Relaxed structures: Pbam PbZrO3(001) on P4mm BaTiO3(110)

1 cell of PbZrO3(001) on 3 of BaTiO3(110), with [100] along [1-10]; the film is strained by +2.6% and −4.4% in the plane and +0.5% along its normal. The learned potential PET-MAD placed the film on the substrate, for up to three pairs of terminations. DFT then relaxed up to 6 Å on each side of the interface, with the rest of the substrate held and the rest of the film rigid, and the same atoms of each slab alone.

The interface (21 Ba, 135 O, 24 Pb, 21 Ti and 24 Zr atoms), relaxed in r2SCAN+rVV10:
225
Lattice="0 5.6231 0 -12.1137 0 0 0 0 57.6" pbc="T T F"
O -10.14 1.396 6.754
O -6.103 1.396 6.754
O -2.065 1.396 6.754
Ba -8.078 5.618 7.775
Ba -4.04 5.618 7.775
Ba -0.002 5.618 7.775
O -8.149 2.929 7.937
O -4.111 2.929 7.937
O -0.073 2.929 7.937
Ti -10.055 2.592 8.018
Ti -6.017 2.592 8.018
Ti -1.979 2.592 8.018
O -10.158 4.353 9.261
O -6.12 4.353 9.261
O -2.082 4.353 9.261
O -10.129 1.456 9.425
O -6.091 1.456 9.425
O -2.053 1.456 9.425
Ti -10.01 5.542 10.731
Ti -5.972 5.542 10.731
Ti -1.934 5.542 10.731
O -8.167 5.612 10.729
O -4.129 5.612 10.729
O -0.091 5.612 10.729
Ba -12.098 2.79 10.774
Ba -8.06 2.79 10.774
Ba -4.022 2.79 10.774
O -10.139 1.406 12.156
O -6.101 1.406 12.156
O -2.063 1.406 12.156
O -10.139 4.217 12.156
O -6.101 4.217 12.156
O -2.063 4.217 12.156
Ba -12.101 0 13.562
Ba -8.063 0 13.562
Ba -4.025 0 13.562
Ti -10.026 2.812 13.562
O -8.161 2.812 13.562
Ti -5.989 2.812 13.562
O -4.123 2.812 13.562
Ti -1.951 2.812 13.562
O -0.085 2.812 13.562
O -10.139 1.406 14.968
O -6.101 1.406 14.968
O -2.063 1.406 14.968
O -10.139 4.217 14.968
O -6.101 4.217 14.968
O -2.063 4.217 14.968
Ti -10.026 0 16.374
O -8.161 0 16.374
Ti -5.989 0 16.374
O -4.123 0 16.374
Ti -1.951 0 16.374
O -0.085 0 16.374
Ba -12.101 2.812 16.374
Ba -8.063 2.812 16.374
Ba -4.025 2.812 16.374
O -10.139 1.406 17.779
O -6.101 1.406 17.779
O -2.063 1.406 17.779
O -10.139 4.217 17.779
O -6.101 4.217 17.779
O -2.063 4.217 17.779
Ba -12.101 0 19.185
Ba -8.063 0 19.185
Ba -4.025 0 19.185
Ti -10.026 2.812 19.185
O -8.161 2.812 19.185
Ti -5.989 2.812 19.185
O -4.123 2.812 19.185
Ti -1.951 2.812 19.185
O -0.085 2.812 19.185
O -10.139 4.231 20.546
O -10.147 1.424 20.628
O -6.097 1.435 20.575
O -2.072 1.445 20.57
O -6.101 4.235 20.628
O -2.065 4.227 20.642
Ba -8.021 2.826 21.927
Ba -0.023 2.79 21.932
Ti -10.009 0.039 21.978
O -8.185 0.034 22.02
O -0.123 0.005 22.021
Ba -4.025 2.816 22.007
Ti -5.927 5.582 22.046
O -4.117 5.619 21.978
Ti -1.958 5.555 22.059
O -10.154 4.135 23.214
O -6.031 1.473 23.347
O -2.114 1.476 23.351
O -10.178 1.216 23.546
O -6.134 4.354 23.508
O -2.091 4.363 23.558
Ti -10.034 2.931 24.542
O -8.184 2.823 24.576
O -0.062 2.838 24.629
Ti -6.029 2.693 24.7
Ti -1.918 2.671 24.682
O -4.167 2.92 24.953
Ba -12.08 5.575 25.037
Ba -8.099 5.573 24.958
Ba -4.092 0.185 25.546
O -10.101 4.075 25.936
O -6.44 1.601 26.054
O -1.855 1.569 26.102
O -5.75 4.977 27.469
O -2.76 5.24 27.813
O -11.816 5.254 27.801
O -11.649 2.314 28.009
Zr -10.321 3.861 28.021
Zr -7.016 1.039 28.135
Zr -1.263 1.037 28.158
O -8.646 2.346 28.209
O -8.643 5.228 28.216
O -5.339 2.163 28.402
Zr -4.245 3.847 28.353
O -2.599 2.548 28.68
Pb -10.242 1.123 29.691
O -10.33 3.781 30.111
Pb -7.582 3.969 30.07
O -6.82 0.751 30.155
O -0.841 1.07 30.168
O -4.468 4.202 30.24
Pb -1.202 3.615 30.253
Pb -4.24 1.153 30.364
O -2.583 2.531 31.835
O -8.606 5.15 31.897
O -8.718 2.386 32.071
Zr -7.234 1.022 32.236
Zr -10.206 3.832 32.23
O -2.659 5.309 32.179
Zr -1.103 0.997 32.254
O -5.469 2.223 32.345
Zr -4.159 3.904 32.307
O -11.89 2.65 32.483
O -11.576 5.43 32.542
O -5.757 5.109 32.681
Pb -10.276 0.844 34.31
O -7.568 0.769 34.312
Pb -4.182 1.206 34.315
O -1.512 1.312 34.311
O -3.774 3.56 34.311
Pb -1.12 3.663 34.31
Pb -7.135 4.036 34.314
O -9.826 4.111 34.312
O -5.506 2.23 36.095
O -11.894 2.645 36.093
O -5.836 5.045 36.086
O -11.562 5.456 36.087
Zr -1.119 0.994 36.376
Zr -7.185 1.076 36.376
Zr -10.217 3.799 36.375
Zr -4.169 3.881 36.376
O -8.701 2.436 36.574
O -2.642 5.247 36.553
O -2.642 2.438 36.797
O -8.698 5.247 36.8
Pb -10.173 0.804 38.427
O -6.781 0.895 38.43
O -0.744 1.134 38.43
Pb -4.09 1.245 38.434
Pb -1.212 3.631 38.43
O -4.539 3.74 38.43
O -10.614 3.981 38.43
Pb -7.238 4.071 38.433
O -2.639 2.442 40.063
O -8.701 5.252 40.061
O -8.697 2.442 40.286
O -2.647 5.251 40.307
Zr -1.12 0.993 40.484
Zr -7.186 1.077 40.485
Zr -10.216 3.799 40.485
Zr -4.169 3.881 40.484
O -5.503 2.226 40.762
O -11.89 2.641 40.768
O -5.838 5.042 40.774
O -11.569 5.45 40.775
Pb -10.276 0.844 42.547
O -7.568 0.769 42.549
O -1.512 1.312 42.548
O -3.774 3.56 42.548
Pb -1.12 3.663 42.547
O -9.826 4.111 42.549
Pb -4.182 1.206 42.552
Pb -7.135 4.036 42.551
O -5.506 2.23 44.332
O -11.894 2.645 44.33
O -5.836 5.045 44.323
O -11.562 5.456 44.324
Zr -1.119 0.994 44.613
Zr -7.185 1.076 44.613
Zr -10.217 3.799 44.612
Zr -4.169 3.881 44.613
O -8.701 2.436 44.811
O -2.642 5.247 44.789
O -2.642 2.438 45.034
O -8.698 5.247 45.037
Pb -10.139 0.814 46.656
O -6.788 0.918 46.668
O -0.736 1.135 46.667
Pb -4.086 1.249 46.662
Pb -1.213 3.634 46.655
O -4.55 3.734 46.667
O -10.611 3.96 46.668
Pb -7.265 4.06 46.666
O -2.639 2.442 48.167
O -8.704 5.256 48.166
Zr -7.149 1.034 48.738
Zr -1.091 1.033 48.737
O -8.689 2.448 48.702
Zr -10.251 3.842 48.737
Zr -4.194 3.846 48.738
O -2.645 5.25 48.706
O -11.427 0.004 49.033
O -5.362 2.05 49.021
O -12.029 2.816 49.026
O -5.98 4.862 49.027
O -7.724 0.648 50.707
O -1.671 1.418 50.708
O -3.626 3.46 50.708
O -9.675 4.225 50.709
Pb -10.018 0.805 50.834
Pb -3.965 1.255 50.831
Pb -1.329 3.624 50.823
Pb -7.381 4.063 50.832

The strained slab of Pbam PbZrO3(001) alone (72 O, 24 Pb and 24 Zr atoms), relaxed in r2SCAN+rVV10:
120
Lattice="0 5.6231 0 -12.1137 0 0 0 0 36" pbc="T T F"
O -5.527 2.351 6.542
O -11.844 2.532 6.531
O -5.797 5.166 6.521
O -11.598 5.342 6.519
Zr -0.996 0.982 6.886
Zr -7.056 1.098 6.895
O -8.687 2.452 6.938
Zr -10.33 3.796 6.895
Zr -4.272 3.916 6.886
O -2.64 5.265 6.922
O -2.632 2.452 7.175
O -8.694 5.261 7.185
Pb -10.009 0.91 8.722
Pb -3.958 1.179 8.694
Pb -1.316 3.718 8.709
Pb -7.376 3.986 8.715
O -6.803 1.025 8.836
O -0.758 1.046 8.832
O -10.583 3.87 8.837
O -4.51 3.854 8.832
O -2.635 2.448 10.414
O -8.692 5.26 10.415
O -8.694 2.447 10.677
O -2.633 5.256 10.712
Zr -1.11 1.016 10.905
Zr -7.164 1.073 10.912
Zr -10.221 3.824 10.914
Zr -4.165 3.879 10.905
O -5.518 2.266 11.213
O -11.867 2.631 11.213
O -5.806 5.08 11.219
O -11.579 5.441 11.217
Pb -10.268 0.856 12.948
O -1.504 1.323 12.95
O -3.766 3.572 12.95
Pb -1.112 3.675 12.948
O -9.818 4.122 12.95
O -7.56 0.781 12.95
Pb -4.174 1.218 12.953
Pb -7.127 4.047 12.953
O -5.498 2.242 14.734
O -11.886 2.657 14.732
O -5.828 5.057 14.725
O -11.554 5.467 14.725
Zr -1.111 1.006 15.015
Zr -7.177 1.088 15.015
Zr -10.209 3.81 15.014
Zr -4.161 3.893 15.015
O -8.694 2.448 15.213
O -2.634 5.259 15.191
O -2.634 2.449 15.436
O -8.69 5.259 15.438
Pb -10.165 0.816 17.065
O -6.773 0.907 17.069
O -0.736 1.146 17.068
Pb -4.082 1.256 17.072
Pb -1.204 3.643 17.068
O -4.531 3.751 17.069
O -10.607 3.993 17.068
Pb -7.23 4.083 17.072
O -2.631 2.454 18.701
O -8.693 5.263 18.699
O -8.689 2.453 18.924
O -2.639 5.263 18.946
Zr -1.112 1.005 19.123
Zr -7.178 1.088 19.124
Zr -10.208 3.811 19.123
Zr -4.161 3.893 19.123
O -5.495 2.237 19.401
O -11.882 2.652 19.407
O -5.83 5.054 19.412
O -11.56 5.462 19.414
O -7.56 0.781 21.187
Pb -10.268 0.856 21.186
Pb -4.174 1.218 21.19
O -1.504 1.323 21.187
O -3.766 3.572 21.187
Pb -1.112 3.675 21.185
Pb -7.127 4.047 21.19
O -9.818 4.122 21.187
O -5.498 2.242 22.971
O -11.886 2.657 22.968
O -5.828 5.057 22.962
O -11.554 5.467 22.962
Zr -1.111 1.006 23.252
Zr -7.177 1.088 23.252
Zr -10.209 3.81 23.251
Zr -4.161 3.893 23.252
O -8.694 2.448 23.45
O -2.634 5.259 23.428
O -2.634 2.449 23.673
O -8.69 5.259 23.675
Pb -10.132 0.825 25.294
O -6.78 0.93 25.307
O -0.728 1.146 25.306
Pb -4.078 1.261 25.3
Pb -1.205 3.645 25.294
O -4.542 3.745 25.306
O -10.602 3.971 25.306
Pb -7.257 4.072 25.305
O -2.631 2.453 26.806
O -8.696 5.267 26.805
O -8.681 2.46 27.34
O -2.637 5.261 27.345
Zr -7.141 1.045 27.376
Zr -1.083 1.044 27.376
Zr -10.243 3.854 27.375
Zr -4.186 3.857 27.376
O -11.419 0.016 27.671
O -5.354 2.062 27.659
O -12.021 2.827 27.665
O -5.972 4.874 27.665
O -7.716 0.66 29.346
O -1.663 1.43 29.346
O -3.618 3.471 29.346
O -9.667 4.237 29.348
Pb -10.01 0.817 29.473
Pb -3.957 1.267 29.469
Pb -1.321 3.636 29.462
Pb -7.373 4.075 29.47

The interface (21 Ba, 135 O, 24 Pb, 21 Ti and 24 Zr atoms), relaxed in r2SCAN+rVV10:
225
Lattice="0 5.6231 0 -12.1137 0 0 0 0 57.6" pbc="T T F"
O -10.14 1.396 6.763
O -6.103 1.396 6.763
O -2.065 1.396 6.763
Ba -8.078 5.618 7.784
Ba -4.04 5.618 7.784
Ba -0.002 5.618 7.784
O -8.149 2.929 7.946
O -4.111 2.929 7.946
O -0.073 2.929 7.946
Ti -10.055 2.592 8.027
Ti -6.017 2.592 8.027
Ti -1.979 2.592 8.027
O -10.158 4.353 9.27
O -6.12 4.353 9.27
O -2.082 4.353 9.27
O -10.129 1.456 9.434
O -6.091 1.456 9.434
O -2.053 1.456 9.434
Ti -10.01 5.542 10.74
Ti -5.972 5.542 10.74
Ti -1.934 5.542 10.74
O -8.167 5.612 10.738
O -4.129 5.612 10.738
O -0.091 5.612 10.738
Ba -12.098 2.79 10.783
Ba -8.06 2.79 10.783
Ba -4.022 2.79 10.783
O -10.139 1.406 12.166
O -6.101 1.406 12.166
O -2.063 1.406 12.166
O -10.139 4.217 12.166
O -6.101 4.217 12.166
O -2.063 4.217 12.166
Ba -12.101 0 13.571
Ba -8.063 0 13.571
Ba -4.025 0 13.571
Ti -10.026 2.812 13.571
O -8.161 2.812 13.571
Ti -5.989 2.812 13.571
O -4.123 2.812 13.571
Ti -1.951 2.812 13.571
O -0.085 2.812 13.571
O -10.139 1.406 14.977
O -6.101 1.406 14.977
O -2.063 1.406 14.977
O -10.139 4.217 14.977
O -6.101 4.217 14.977
O -2.063 4.217 14.977
Ti -10.026 0 16.383
O -8.161 0 16.383
Ti -5.989 0 16.383
O -4.123 0 16.383
Ti -1.951 0 16.383
O -0.085 0 16.383
Ba -12.101 2.812 16.383
Ba -8.063 2.812 16.383
Ba -4.025 2.812 16.383
O -10.139 1.406 17.789
O -6.101 1.406 17.789
O -2.063 1.406 17.789
O -10.139 4.217 17.789
O -6.101 4.217 17.789
O -2.063 4.217 17.789
Ba -12.101 0 19.194
Ba -8.063 0 19.194
Ba -4.025 0 19.194
Ti -10.026 2.812 19.194
O -8.161 2.812 19.194
Ti -5.989 2.812 19.194
O -4.123 2.812 19.194
Ti -1.951 2.812 19.194
O -0.085 2.812 19.194
O -10.148 1.439 20.578
O -6.109 1.424 20.639
O -2.059 1.435 20.584
O -10.141 4.222 20.648
O -6.101 4.231 20.557
O -2.066 4.232 20.639
Ba -8.096 2.787 21.934
Ba -3.981 2.824 21.94
O -8.203 0.003 22.031
Ti -5.962 0.032 21.991
O -4.145 0.033 22.022
Ba -12.104 2.815 22.007
O -0.084 5.613 21.983
Ti -10.035 5.555 22.061
Ti -1.893 5.581 22.061
O -6.117 4.136 23.229
O -10.203 1.467 23.35
O -1.99 1.471 23.359
O -2.099 4.358 23.527
O -6.142 1.204 23.565
O -10.167 4.363 23.566
Ti -5.996 2.909 24.54
O -8.148 2.825 24.608
O -4.15 2.822 24.595
Ti -9.999 2.67 24.667
Ti -1.979 2.704 24.695
O -0.114 2.924 24.944
Ba -8.052 5.546 25.045
Ba -4.075 5.571 25.053
Ba -0.038 0.215 25.589
O -6.13 3.989 25.973
O -9.911 1.582 26.104
O -2.377 1.655 26.084
O -1.662 5.102 27.555
O -4.636 5.484 27.812
O -7.802 5.311 27.88
O -10.824 5.377 27.934
Zr -6.07 4.056 28.059
Zr -2.912 1.111 28.179
Zr -9.259 1.202 28.168
O -7.621 2.506 28.217
O -4.552 2.558 28.389
Zr -0.156 3.957 28.439
O -1.345 2.325 28.512
O -10.64 2.676 28.673
Pb -5.994 1.398 29.846
Pb -8.891 3.994 29.905
O -2.949 0.732 30.178
O -9.089 0.942 30.198
O -6.312 3.96 30.162
O -0.448 4.379 30.307
Pb -11.975 1.228 30.395
Pb -3.122 3.954 30.386
O -4.8 2.305 31.949
O -10.591 2.672 31.985
O -1.634 2.567 32.228
O -4.356 5.037 32.156
O -10.833 5.549 32.205
Zr -9.143 1.106 32.296
Zr -3.146 1.134 32.293
Zr -6.117 3.986 32.291
Zr -0.014 3.955 32.346
O -7.623 5.354 32.508
O -7.649 2.554 32.727
O -1.593 5.364 32.729
Pb -0.118 0.921 34.357
O -3.51 1.012 34.36
O -9.547 1.251 34.359
Pb -6.201 1.362 34.363
Pb -9.079 3.748 34.359
O -5.752 3.856 34.36
O -11.79 4.098 34.359
Pb -3.053 4.188 34.363
O -7.652 2.559 35.993
O -1.59 5.369 35.991
O -1.594 2.558 36.216
O -7.644 5.368 36.237
Zr -9.171 1.11 36.414
Zr -3.105 1.193 36.415
Zr -0.075 3.916 36.414
Zr -6.122 3.998 36.414
O -4.788 2.342 36.692
O -10.515 2.757 36.698
O -4.453 5.159 36.704
O -10.836 5.567 36.705
O -2.723 0.886 38.478
Pb -0.015 0.961 38.477
Pb -6.109 1.323 38.482
O -8.779 1.429 38.478
O -6.517 3.677 38.478
Pb -9.171 3.78 38.476
Pb -3.156 4.152 38.481
O -0.465 4.227 38.478
O -4.785 2.347 40.262
O -10.511 2.762 40.26
O -4.455 5.162 40.253
O -10.842 5.572 40.254
Zr -9.172 1.111 40.543
Zr -3.106 1.193 40.543
Zr -0.074 3.915 40.542
Zr -6.122 3.998 40.543
O -1.589 2.553 40.741
O -7.649 5.364 40.719
O -7.649 2.554 40.964
O -1.593 5.364 40.966
Pb -0.118 0.921 42.594
O -3.51 1.012 42.597
O -9.547 1.251 42.597
Pb -6.201 1.362 42.6
Pb -9.079 3.748 42.596
O -5.752 3.856 42.597
O -11.79 4.098 42.596
Pb -3.053 4.188 42.6
O -7.652 2.559 44.23
O -1.59 5.369 44.228
O -1.594 2.558 44.453
O -7.644 5.368 44.474
Zr -9.171 1.11 44.651
Zr -3.105 1.193 44.652
Zr -0.075 3.916 44.651
Zr -6.122 3.998 44.651
O -4.788 2.342 44.929
O -10.515 2.757 44.935
O -4.453 5.159 44.941
O -10.836 5.567 44.942
O -2.762 0.853 46.718
Pb -0.041 0.98 46.702
Pb -6.106 1.31 46.702
O -8.812 1.451 46.717
O -6.474 3.656 46.719
Pb -9.187 3.798 46.701
Pb -3.13 4.129 46.704
O -0.428 4.257 46.715
O -10.95 0.131 48.542
O -4.91 2.146 48.565
O -10.387 2.95 48.562
O -4.314 4.954 48.577
Zr -9.122 1.135 48.802
Zr -3.063 1.164 48.806
Zr -6.172 3.966 48.806
Zr -0.112 3.953 48.803
O -7.648 5.36 48.947
O -1.602 2.573 48.954
O -7.643 2.549 49.214
O -1.57 5.387 49.211
Pb -11.965 0.812 50.838
O -3.659 0.933 50.783
O -9.73 1.363 50.777
Pb -5.894 1.483 50.828
Pb -9.387 3.619 50.821
O -5.573 3.738 50.784
O -11.62 4.187 50.779
Pb -3.337 4.295 50.816

The strained slab of Pbam PbZrO3(001) alone (72 O, 24 Pb and 24 Zr atoms), relaxed in r2SCAN+rVV10:
120
Lattice="0 5.6231 0 -12.1137 0 0 0 0 38.4" pbc="T T F"
O -7.652 2.557 7.676
O -1.595 5.365 7.684
O -1.59 2.553 7.922
O -7.647 5.367 7.925
Zr -2.982 1.118 8.185
Zr -9.037 1.183 8.184
Zr -6.259 3.925 8.183
Zr -0.204 3.995 8.187
O -4.655 2.458 8.371
O -10.645 2.649 8.381
O -4.588 5.27 8.376
O -10.708 5.459 8.377
Pb -11.99 1.113 10
Pb -5.932 1.186 10
Pb -9.366 3.924 10
Pb -3.305 4.006 10.003
O -2.72 0.973 10.123
O -8.768 1.325 10.12
O -6.526 3.782 10.119
O -0.471 4.136 10.123
O -4.723 2.418 11.841
O -10.583 2.685 11.833
O -4.521 5.23 11.828
O -10.775 5.499 11.829
Zr -9.155 1.117 12.189
Zr -3.097 1.185 12.196
Zr -0.088 3.927 12.195
Zr -6.142 3.993 12.189
O -1.592 2.555 12.438
O -7.649 5.366 12.437
O -7.651 2.556 12.603
O -1.595 5.366 12.606
Pb -0.12 0.922 14.233
O -3.511 1.014 14.236
O -9.549 1.252 14.236
Pb -6.203 1.363 14.239
Pb -9.081 3.75 14.235
O -5.754 3.858 14.236
O -11.792 4.099 14.236
Pb -3.055 4.189 14.239
O -7.654 2.56 15.869
O -1.592 5.37 15.867
O -1.596 2.56 16.092
O -7.646 5.37 16.113
Zr -9.173 1.111 16.29
Zr -3.107 1.195 16.291
Zr -0.077 3.917 16.291
Zr -6.124 3.999 16.29
O -4.79 2.344 16.568
O -10.517 2.759 16.574
O -4.455 5.161 16.58
O -10.838 5.568 16.581
O -2.725 0.887 18.354
Pb -0.017 0.962 18.353
Pb -6.111 1.324 18.358
O -8.781 1.43 18.354
O -6.519 3.678 18.354
Pb -9.172 3.782 18.352
Pb -3.158 4.154 18.357
O -0.467 4.229 18.354
O -4.787 2.348 20.138
O -10.513 2.763 20.136
O -4.457 5.163 20.129
O -10.844 5.574 20.13
Zr -9.174 1.112 20.419
Zr -3.108 1.194 20.419
Zr -0.076 3.917 20.418
Zr -6.124 3.999 20.419
O -1.591 2.555 20.617
O -7.651 5.365 20.595
O -7.651 2.556 20.84
O -1.595 5.366 20.843
Pb -0.12 0.922 22.47
O -3.511 1.014 22.473
O -9.549 1.252 22.473
Pb -6.203 1.363 22.476
Pb -9.081 3.75 22.472
O -5.754 3.858 22.473
O -11.792 4.099 22.473
Pb -3.055 4.189 22.476
O -7.654 2.56 24.106
O -1.592 5.37 24.104
O -1.596 2.56 24.329
O -7.646 5.37 24.35
Zr -9.173 1.111 24.527
Zr -3.107 1.195 24.528
Zr -0.077 3.917 24.527
Zr -6.124 3.999 24.527
O -4.79 2.344 24.805
O -10.517 2.759 24.811
O -4.455 5.161 24.817
O -10.838 5.568 24.818
O -2.764 0.854 26.594
Pb -0.042 0.982 26.578
Pb -6.108 1.311 26.578
O -8.814 1.453 26.593
O -6.475 3.658 26.596
Pb -9.188 3.799 26.578
Pb -3.132 4.13 26.58
O -0.43 4.259 26.591
O -10.951 0.133 28.418
O -4.912 2.148 28.441
O -10.389 2.952 28.439
O -4.316 4.956 28.453
Zr -9.123 1.137 28.678
Zr -3.065 1.166 28.682
Zr -6.174 3.967 28.682
Zr -0.114 3.955 28.679
O -1.604 2.575 28.83
O -7.65 5.361 28.823
O -7.644 2.55 29.09
O -1.572 5.388 29.087
Pb -11.967 0.813 30.714
O -3.661 0.935 30.659
O -9.732 1.365 30.653
Pb -5.896 1.484 30.704
Pb -9.389 3.621 30.697
O -5.575 3.74 30.66
O -11.622 4.189 30.655
Pb -3.339 4.297 30.692

The interface (21 Ba, 135 O, 24 Pb, 21 Ti and 24 Zr atoms), relaxed in r2SCAN+rVV10:
225
Lattice="0 5.6231 0 -12.1137 0 0 0 0 57.6" pbc="T T F"
O -10.14 1.396 6.609
O -6.103 1.396 6.609
O -2.065 1.396 6.609
Ba -8.078 5.618 7.63
Ba -4.04 5.618 7.63
Ba -0.002 5.618 7.63
O -8.149 2.929 7.792
O -4.111 2.929 7.792
O -0.073 2.929 7.792
Ti -10.055 2.592 7.873
Ti -6.017 2.592 7.873
Ti -1.979 2.592 7.873
O -10.158 4.353 9.115
O -6.12 4.353 9.115
O -2.082 4.353 9.115
O -10.129 1.456 9.279
O -6.091 1.456 9.279
O -2.053 1.456 9.279
Ba -12.098 2.79 10.629
Ba -8.06 2.79 10.629
Ba -4.022 2.79 10.629
Ti -10.01 5.542 10.585
Ti -5.972 5.542 10.585
Ti -1.934 5.542 10.585
O -8.167 5.612 10.583
O -4.129 5.612 10.583
O -0.091 5.612 10.583
O -10.139 1.406 12.011
O -6.101 1.406 12.011
O -2.063 1.406 12.011
O -10.139 4.217 12.011
O -6.101 4.217 12.011
O -2.063 4.217 12.011
Ba -12.101 0 13.417
Ba -8.063 0 13.417
Ba -4.025 0 13.417
Ti -10.026 2.812 13.417
O -8.161 2.812 13.417
Ti -5.989 2.812 13.417
O -4.123 2.812 13.417
Ti -1.951 2.812 13.417
O -0.085 2.812 13.417
O -10.139 1.406 14.823
O -6.101 1.406 14.823
O -2.063 1.406 14.823
O -10.139 4.217 14.823
O -6.101 4.217 14.823
O -2.063 4.217 14.823
Ti -10.026 0 16.229
O -8.161 0 16.229
Ti -5.989 0 16.229
O -4.123 0 16.229
Ti -1.951 0 16.229
O -0.085 0 16.229
Ba -12.101 2.812 16.229
Ba -8.063 2.812 16.229
Ba -4.025 2.812 16.229
O -10.139 1.406 17.634
O -6.101 1.406 17.634
O -2.063 1.406 17.634
O -10.139 4.217 17.634
O -6.101 4.217 17.634
O -2.063 4.217 17.634
Ba -12.101 0 19.04
Ba -8.063 0 19.04
Ba -4.025 0 19.04
Ti -10.026 2.812 19.04
O -8.161 2.812 19.04
Ti -5.989 2.812 19.04
O -4.123 2.812 19.04
Ti -1.951 2.812 19.04
O -0.085 2.812 19.04
O -6.104 1.447 20.428
O -2.075 1.439 20.42
O -10.145 1.468 20.405
O -6.101 4.237 20.496
O -2.061 4.24 20.474
O -10.133 4.255 20.495
O -8.151 0.043 21.847
Ba -12.077 2.834 21.818
Ba -8.081 2.827 21.845
Ba -4.026 2.828 21.783
Ti -1.91 5.585 21.845
O -4.159 0.023 21.892
O -0.091 0.042 21.859
Ti -9.987 5.568 21.926
Ti -6.018 5.584 21.872
O -10.137 1.544 23.134
O -2.054 1.504 23.146
O -6.079 1.522 23.179
O -2.049 4.411 23.348
O -10.16 4.404 23.376
O -6.175 4.439 23.412
Ti -5.967 2.724 24.509
Ti -1.995 2.684 24.504
O -4.077 3.016 24.518
Ti -10.047 2.621 24.576
Ba -4.04 0.083 24.702
O -8.197 2.948 24.715
O -0.079 2.941 24.675
Ba -0.084 0.013 24.931
Ba -7.955 0.046 25.317
O -10.143 1.313 25.787
O -2.155 1.529 25.83
O -6.024 1.659 25.903
Pb -1.169 2.607 27.959
O -7.014 5.265 28.012
Pb -10.501 0.385 28.15
O -0.726 0.402 28.145
Pb -7.038 2.958 28.148
Pb -4.637 0.019 28.225
O -10.962 2.555 28.247
O -4.816 3.345 28.161
O -2.511 1.858 29.806
O -9.101 1.233 29.903
O -8.714 4.041 29.941
O -3.155 4.706 29.93
O -5.694 1.304 29.979
Zr -7.454 0.026 30.104
Zr -1.333 0.077 30.142
Zr -4.259 2.911 30.106
Zr -10.411 2.951 30.181
O -11.976 4.286 30.355
O -5.957 4.165 30.567
O -11.912 1.458 30.722
O -1.774 0.218 32.214
Pb -10.464 0.311 32.231
O -10.001 2.747 32.243
Pb -1.241 2.686 32.218
O -3.997 2.999 32.188
Pb -4.388 5.479 32.204
O -7.703 5.605 32.188
Pb -7.335 3.117 32.251
O -11.928 1.491 33.84
O -5.866 4.304 33.842
O -5.874 1.49 34.086
O -11.924 4.304 34.065
Zr -1.329 0.038 34.263
Zr -7.396 0.12 34.263
Zr -10.413 2.939 34.264
Zr -4.348 2.855 34.263
O -8.73 4.088 34.541
O -3.003 4.503 34.547
O -9.065 1.281 34.553
O -2.682 1.689 34.554
Pb -10.363 0.275 36.33
O -0.939 0.349 36.327
O -10.796 2.631 36.327
Pb -1.389 2.706 36.325
Pb -7.41 3.068 36.331
O -4.739 3.174 36.327
O -7.002 5.422 36.327
Pb -4.348 5.525 36.325
O -9.063 1.284 38.102
O -2.676 1.695 38.103
O -8.733 4.092 38.111
O -3.008 4.507 38.108
Zr -1.33 0.038 38.391
Zr -7.396 0.12 38.392
Zr -10.413 2.938 38.392
Zr -4.347 2.856 38.392
O -5.87 1.486 38.568
O -11.929 4.298 38.59
O -11.925 1.486 38.815
O -5.87 4.3 38.813
O -1.728 0.22 40.445
Pb -10.465 0.31 40.449
Pb -1.287 2.666 40.443
O -10.009 2.757 40.446
O -3.971 2.996 40.445
Pb -7.318 3.107 40.449
Pb -4.439 5.494 40.445
O -7.766 5.602 40.446
O -11.928 1.491 42.077
O -5.866 4.304 42.078
O -5.874 1.49 42.323
O -11.924 4.304 42.301
Zr -1.329 0.038 42.5
Zr -7.396 0.12 42.5
Zr -10.413 2.939 42.501
Zr -4.348 2.855 42.5
O -9.065 1.281 42.789
O -2.682 1.689 42.791
O -8.73 4.088 42.778
O -3.003 4.503 42.784
Pb -10.363 0.275 44.567
O -0.939 0.349 44.564
O -10.796 2.631 44.564
Pb -1.389 2.706 44.563
Pb -7.41 3.068 44.568
O -4.739 3.174 44.564
O -7.002 5.422 44.564
Pb -4.348 5.525 44.562
O -9.063 1.284 46.339
O -2.676 1.695 46.34
O -8.733 4.092 46.348
O -3.008 4.507 46.346
Zr -1.338 0.047 46.613
Zr -7.396 0.113 46.622
Zr -10.403 2.93 46.615
Zr -4.346 2.864 46.621
O -5.864 1.481 46.758
O -11.93 4.298 46.794
O -11.928 1.487 47.112
O -5.871 4.297 47.113
O -7.713 0.092 48.696
O -1.674 0.09 48.692
O -10.075 2.886 48.694
O -4.021 2.88 48.695
Pb -10.589 0.259 48.821
Pb -1.154 2.719 48.802
Pb -7.224 3.076 48.838
Pb -4.532 5.535 48.82
O -11.933 1.492 50.327
O -5.87 4.303 50.335
Zr -1.448 0 50.641
Zr -7.501 0.172 50.649
Zr -4.237 2.808 50.646
Zr -10.301 2.977 50.643
O -5.875 1.491 50.695
O -11.924 4.306 50.691
O -9.05 1.392 50.987
O -2.704 1.572 50.992
O -8.745 4.2 50.961
O -2.987 4.386 50.974
